Relaxed structures: Co4ZnGa3

Films of Co4ZnGa3 with (11-20) faces were cut to different thicknesses. Each has the bulk's composition, and bare surfaces. Indices refer to the conventional cell of the ordered crystal (R-3m). On the cubic axes of the simpler crystal in which Zn and Ga aren't told apart, (11-20) is of the type {110}. The in-plane lattice was held at the bulk's, and all atoms relaxed.

The (11-20) surface of Co4ZnGa3 (R-3m), 4.0 Å film, spin-polarized, relaxed in PBEsol:
16
Lattice="6.9449 0 0 -2.3125 6.5447 0 0 0 15.0038" pbc="T T F"
Ga 3.472 0 6.098
Ga 1.035 1.595 6.233
Ga 3.597 4.95 6.233
Zn -1.156 3.272 6.276
Co 5.715 0.785 6.721
Co -1.083 5.76 6.721
Co 3.333 2.459 6.781
Co 1.3 4.086 6.781
Co 2.456 0.813 8.223
Co 2.176 5.731 8.223
Co 0.073 2.488 8.283
Co 4.559 4.057 8.283
Zn 0 0 8.728
Ga 4.753 1.677 8.77
Ga -0.121 4.867 8.77
Ga 2.316 3.272 8.906

The (11-20) surface of Co4ZnGa3 (R-3m), 4.0 Å film, spin-polarized, relaxed in r2SCAN (doubtful):
16
Lattice="6.9583 0.0001 0 -2.3169 6.557 0 0 0 15.0038" pbc="T T F"
Ga 3.479 0 6.019
Ga 1.041 1.591 6.188
Ga 3.601 4.966 6.188
Zn -1.158 3.278 6.301
Co 5.697 0.818 6.648
Co -1.056 5.739 6.648
Co 3.337 2.539 6.802
Co 1.304 4.018 6.802
Co 2.463 0.74 8.201
Co 2.179 5.817 8.201
Co 0.103 2.461 8.356
Co 4.539 4.096 8.356
Zn 0 0 8.703
Ga 4.759 1.688 8.815
Ga -0.118 4.869 8.815
Ga 2.321 3.279 8.985

The (11-20) surface of Co4ZnGa3 (R-3m), 6.0 Å film, spin-polarized, relaxed in PBEsol:
24
Lattice="6.9449 0 0 -2.3125 6.5447 0 0 0 17.0075" pbc="T T F"
Ga 3.472 0 6.353
Ga 1.109 1.651 6.396
Zn -1.156 3.272 6.352
Ga 3.523 4.893 6.396
Co 5.762 0.79 6.582
Co 3.442 2.433 6.597
Co 1.19 4.111 6.597
Co -1.129 5.755 6.582
Zn 0 0 8.504
Co 2.324 0.819 8.504
Ga 4.654 1.638 8.504
Co -0.002 2.466 8.504
Ga 2.316 3.272 8.504
Co 4.635 4.079 8.504
Ga -0.021 4.906 8.504
Co 2.309 5.726 8.504
Co 5.762 0.79 10.425
Co 3.442 2.433 10.411
Co 1.19 4.111 10.411
Co -1.129 5.755 10.425
Ga 1.109 1.651 10.612
Ga 3.523 4.893 10.612
Ga 3.472 0 10.655
Zn -1.156 3.272 10.655

The (11-20) surface of Co4ZnGa3 (R-3m), 8.0 Å film, relaxed in PBEsol:
32
Lattice="6.9449 0 0 -2.3125 6.5447 0 0 0 19.0113" pbc="T T F"
Ga 3.472 0 6.317
Zn -1.156 3.272 6.321
Ga 1.115 1.65 6.354
Ga 3.518 4.895 6.354
Co 5.763 0.785 6.61
Co 3.444 2.429 6.624
Co 1.189 4.115 6.624
Co -1.131 5.759 6.61
Co 2.332 0.822 8.49
Ga 4.667 1.643 8.541
Co 0.018 2.461 8.461
Ga 2.316 3.272 8.541
Co 4.615 4.084 8.461
Ga -0.035 4.902 8.541
Co 2.3 5.723 8.49
Zn 0 0 8.552
Ga 3.472 0 10.47
Co 5.771 0.811 10.55
Ga 1.122 1.629 10.471
Co 3.457 2.45 10.521
Zn -1.156 3.272 10.46
Co 1.176 4.094 10.521
Ga 3.511 4.915 10.471
Co -1.139 5.733 10.55
Co 2.345 0.843 12.388
Co 0.025 2.487 12.401
Co 4.607 4.058 12.401
Co 2.287 5.702 12.388
Zn 0 0 12.69
Ga 4.674 1.623 12.657
Ga 2.316 3.272 12.694
Ga -0.042 4.922 12.657

The (11-20) surface of Co4ZnGa3 (R-3m), 8.0 Å film, relaxed in r2SCAN:
32
Lattice="6.9583 0.0001 0 -2.3169 6.557 0 0 0 19.0113" pbc="T T F"
Ga 3.479 0 6.329
Zn -1.158 3.278 6.337
Ga 1.115 1.652 6.367
Ga 3.526 4.905 6.367
Co 5.771 0.787 6.593
Co 3.447 2.435 6.613
Co 1.195 4.122 6.613
Co -1.13 5.77 6.593
Zn 0 0 8.534
Co 2.336 0.825 8.501
Ga 4.676 1.646 8.524
Co 0.018 2.467 8.479
Ga 2.321 3.279 8.531
Co 4.624 4.09 8.479
Ga -0.035 4.911 8.524
Co 2.305 5.732 8.501
Ga 3.479 0 10.48
Co 5.782 0.812 10.532
Ga 1.124 1.633 10.487
Co 3.464 2.453 10.51
Zn -1.158 3.278 10.477
Co 1.178 4.104 10.51
Ga 3.518 4.924 10.487
Co -1.141 5.745 10.532
Co 2.353 0.844 12.399
Co 0.029 2.492 12.418
Co 4.613 4.065 12.418
Co 2.288 5.713 12.399
Ga 4.685 1.627 12.644
Ga -0.043 4.93 12.644
Zn 0 0 12.674
Ga 2.321 3.279 12.682

The (11-20) surface of Co4ZnGa3 (R-3m), 10.0 Å film, relaxed in PBEsol:
40
Lattice="6.9449 0 0 -2.3125 6.5447 0 0 0 21.015" pbc="T T F"
Ga 3.472 0 6.326
Zn -1.156 3.272 6.331
Ga 1.113 1.65 6.367
Ga 3.52 4.894 6.367
Co 5.763 0.784 6.602
Co 3.439 2.431 6.613
Co 1.194 4.114 6.613
Co -1.131 5.76 6.602
Zn 0 0 8.53
Co 2.331 0.822 8.514
Ga 4.661 1.647 8.513
Co 0.013 2.462 8.486
Ga 2.316 3.272 8.524
Co 4.619 4.083 8.486
Ga -0.028 4.898 8.513
Co 2.302 5.723 8.514
Ga 3.472 0 10.508
Co 5.754 0.811 10.508
Ga 1.109 1.629 10.508
Co 3.45 2.444 10.508
Zn -1.156 3.272 10.508
Co 1.182 4.101 10.508
Ga 3.524 4.916 10.508
Co -1.122 5.734 10.508
Zn 0 0 12.485
Co 2.331 0.822 12.501
Ga 4.661 1.647 12.502
Co 0.013 2.462 12.529
Ga 2.316 3.272 12.491
Co 4.619 4.083 12.529
Ga -0.028 4.898 12.502
Co 2.302 5.723 12.501
Co 5.763 0.784 14.414
Co 3.439 2.431 14.402
Co 1.194 4.114 14.402
Co -1.131 5.76 14.414
Ga 1.113 1.65 14.648
Ga 3.52 4.894 14.648
Ga 3.472 0 14.689
Zn -1.156 3.272 14.685

The (11-20) surface of Co4ZnGa3 (R-3m), 10.0 Å film, relaxed in r2SCAN:
40
Lattice="6.9583 0.0001 0 -2.3169 6.557 0 0 0 21.015" pbc="T T F"
Ga 3.479 0 6.33
Zn -1.158 3.278 6.338
Ga 1.114 1.653 6.37
Ga 3.528 4.904 6.37
Co 5.773 0.786 6.588
Co 3.444 2.435 6.603
Co 1.198 4.122 6.603
Co -1.131 5.771 6.588
Zn 0 0 8.521
Co 2.337 0.824 8.514
Ga 4.671 1.649 8.504
Co 0.015 2.467 8.489
Ga 2.321 3.279 8.517
Co 4.626 4.09 8.489
Ga -0.03 4.908 8.504
Co 2.305 5.733 8.514
Ga 3.479 0 10.508
Co 5.766 0.813 10.508
Ga 1.112 1.63 10.508
Co 3.457 2.448 10.508
Zn -1.158 3.278 10.508
Co 1.185 4.109 10.508
Ga 3.529 4.927 10.508
Co -1.124 5.744 10.508
Zn 0 0 12.494
Co 2.337 0.824 12.501
Ga 4.671 1.649 12.511
Co 0.015 2.467 12.526
Ga 2.321 3.279 12.498
Co 4.626 4.09 12.526
Ga -0.03 4.908 12.511
Co 2.305 5.733 12.501
Co 5.773 0.786 14.427
Co 3.444 2.435 14.412
Co 1.198 4.122 14.412
Co -1.131 5.771 14.427
Ga 1.114 1.653 14.645
Ga 3.528 4.904 14.645
Ga 3.479 0 14.685
Zn -1.158 3.278 14.677
